Relaxed structures from a DFT study of these cases:
- P on Si's site in CoSi (P213)
- interstitial P in CoSi (P213)
- P on Co's site in CoSi (P213)

They can include metastable forms and reference structures, such as a clean host or a free molecule. Learned potentials proposed many of the starting structures, and made any amorphous part.

A periodic cell (Co108PSi107), relaxed in r2SCAN:
216
Lattice="13.1487 0 0 0 13.1487 0 0 0 13.1487" pbc="T T T"
Co 0.642 0.642 0.642
Co 5.022 0.639 0.641
Co 9.407 0.64 0.639
Co 0.641 5.022 0.639
Co 5.018 5.022 0.639
Co 9.402 5.02 0.64
Co 0.639 9.407 0.64
Co 5.021 9.406 0.637
Co 9.405 9.404 0.638
Si 1.508 2.88 0.689
Si 5.887 2.878 0.689
Si 10.271 2.877 0.688
Si 1.505 7.266 0.681
Si 5.89 7.265 0.681
Si 10.271 7.259 0.686
Si 1.508 11.646 0.688
Si 5.89 11.64 0.682
Si 10.274 11.643 0.686
Si 2.88 0.689 1.508
Si 7.266 0.681 1.505
Si 11.646 0.688 1.508
Si 2.865 5.091 1.476
Si 7.254 5.063 1.51
Si 11.642 5.069 1.507
Co 3.743 7.218 1.548
Si 2.876 9.453 1.505
Si 7.262 9.451 1.504
Si 11.643 9.451 1.506
Co 3.746 2.848 1.592
Co 8.121 2.833 1.557
Co 12.519 2.835 1.562
Co 8.126 7.21 1.553
Co 12.513 7.211 1.554
Co 3.745 11.599 1.554
Co 8.13 11.594 1.551
Co 12.514 11.597 1.555
Co 1.592 3.746 2.848
Co 5.904 3.737 2.844
Co 10.318 3.743 2.83
Co 1.557 8.121 2.833
Co 5.938 8.13 2.83
Co 10.32 8.125 2.83
Co 1.562 12.519 2.835
Co 5.943 12.499 2.829
Co 10.322 12.51 2.83
Si 0.689 1.508 2.88
Si 5.091 1.476 2.865
Si 9.453 1.505 2.876
Si 0.689 5.887 2.878
Si 5.083 5.914 2.861
Si 9.451 5.888 2.877
Si 0.688 10.271 2.877
Si 5.068 10.269 2.877
Si 9.454 10.27 2.877
Co 7.218 1.548 3.743
Co 2.848 1.592 3.746
Co 11.599 1.554 3.745
P 3.688 3.688 3.688
Si 8.073 3.698 3.697
Si 12.461 3.699 3.702
Co 2.844 5.904 3.737
Co 7.209 5.932 3.744
Co 11.597 5.933 3.745
Si 3.697 8.073 3.698
Si 8.082 8.079 3.697
Si 12.464 8.079 3.697
Co 2.83 10.318 3.743
Co 7.214 10.316 3.745
Co 11.598 10.318 3.744
Si 3.702 12.461 3.699
Si 8.086 12.458 3.697
Si 12.466 12.463 3.698
Co 0.639 0.641 5.022
Co 5.022 0.639 5.018
Co 9.406 0.637 5.021
Co 0.639 5.018 5.022
Co 4.987 4.987 4.987
Co 9.402 5.02 5.02
Co 0.64 9.402 5.02
Co 5.02 9.402 5.02
Co 9.405 9.402 5.021
Si 1.476 2.865 5.091
Si 5.914 2.861 5.083
Si 10.269 2.877 5.068
Si 1.51 7.254 5.063
Si 5.884 7.253 5.066
Si 10.271 7.258 5.068
Si 1.507 11.642 5.069
Si 5.891 11.639 5.069
Si 10.273 11.64 5.069
Si 2.878 0.689 5.887
Si 7.265 0.681 5.89
Si 11.64 0.682 5.89
Co 3.737 2.844 5.904
Co 8.13 2.83 5.938
Co 12.499 2.829 5.943
Si 2.861 5.083 5.914
Si 7.253 5.066 5.884
Si 11.639 5.069 5.891
Co 3.744 7.209 5.932
Co 8.124 7.209 5.934
Co 12.512 7.211 5.935
Si 7.26 9.448 5.888
Si 11.644 9.45 5.889
Si 2.877 9.451 5.888
Co 3.745 11.597 5.933
Co 8.128 11.593 5.936
Co 12.512 11.595 5.936
Co 1.548 3.743 7.218
Co 5.932 3.744 7.209
Co 10.316 3.745 7.214
Co 1.553 8.126 7.21
Co 5.934 8.124 7.209
Co 10.318 8.126 7.211
Co 1.554 12.513 7.211
Co 5.935 12.512 7.211
Co 10.318 12.509 7.213
Si 0.681 1.505 7.266
Si 5.063 1.51 7.254
Si 9.451 1.504 7.262
Si 0.681 5.89 7.265
Si 5.066 5.884 7.253
Si 9.448 5.888 7.26
Si 0.686 10.271 7.259
Si 5.068 10.271 7.258
Si 9.451 10.27 7.26
Co 2.833 1.557 8.121
Co 7.21 1.553 8.126
Co 11.594 1.551 8.13
Si 3.698 3.697 8.073
Si 8.079 3.697 8.082
Si 12.458 3.697 8.086
Co 2.83 5.938 8.13
Co 7.209 5.934 8.124
Co 11.593 5.936 8.128
Si 3.697 8.082 8.079
Si 8.079 8.079 8.079
Si 12.462 8.081 8.08
Co 2.83 10.32 8.125
Co 7.211 10.318 8.126
Co 11.596 10.319 8.127
Si 3.697 12.464 8.079
Si 8.08 12.462 8.081
Si 12.463 12.462 8.082
Co 0.64 0.639 9.407
Co 5.02 0.64 9.402
Co 9.404 0.638 9.405
Co 0.637 5.021 9.406
Co 5.02 5.02 9.402
Co 9.402 5.021 9.405
Si 5.888 7.26 9.448
Co 0.638 9.405 9.404
Co 5.021 9.405 9.402
Co 9.404 9.404 9.404
Si 5.889 11.644 9.45
Si 1.505 2.876 9.453
Si 5.888 2.877 9.451
Si 10.27 2.877 9.454
Si 1.504 7.262 9.451
Si 10.27 7.26 9.451
Si 1.506 11.643 9.451
Si 10.272 11.642 9.452
Si 2.877 0.688 10.271
Si 7.259 0.686 10.271
Si 11.643 0.686 10.274
Co 3.743 2.83 10.318
Co 8.125 2.83 10.32
Co 12.51 2.83 10.322
Si 2.877 5.068 10.269
Si 7.258 5.068 10.271
Si 11.64 5.069 10.273
Co 3.745 7.214 10.316
Co 8.126 7.211 10.318
Co 12.509 7.213 10.318
Si 2.877 9.454 10.27
Si 7.26 9.451 10.27
Si 11.642 9.452 10.272
Co 3.744 11.598 10.318
Co 8.127 11.596 10.319
Co 12.511 11.597 10.32
Si 0.688 1.508 11.646
Si 5.069 1.507 11.642
Si 9.451 1.506 11.643
Co 1.554 3.745 11.599
Co 5.933 3.745 11.597
Co 10.318 3.744 11.598
Si 0.682 5.89 11.64
Si 5.069 5.891 11.639
Si 9.45 5.889 11.644
Co 1.551 8.13 11.594
Co 5.936 8.128 11.593
Co 10.319 8.127 11.596
Si 0.686 10.274 11.643
Si 5.069 10.273 11.64
Si 9.452 10.272 11.642
Co 1.555 12.514 11.597
Co 5.936 12.512 11.595
Co 10.32 12.511 11.597
Co 2.835 1.562 12.519
Co 7.211 1.554 12.513
Co 11.597 1.555 12.514
Si 3.699 3.702 12.461
Si 8.079 3.697 12.464
Si 12.463 3.698 12.466
Co 2.829 5.943 12.499
Co 7.211 5.935 12.512
Co 11.595 5.936 12.512
Si 3.697 8.086 12.458
Si 8.081 8.08 12.462
Si 12.462 8.082 12.463
Co 2.83 10.322 12.51
Co 7.213 10.318 12.509
Co 11.597 10.32 12.511
Si 3.698 12.466 12.463
Si 8.082 12.463 12.462
Si 12.465 12.465 12.465
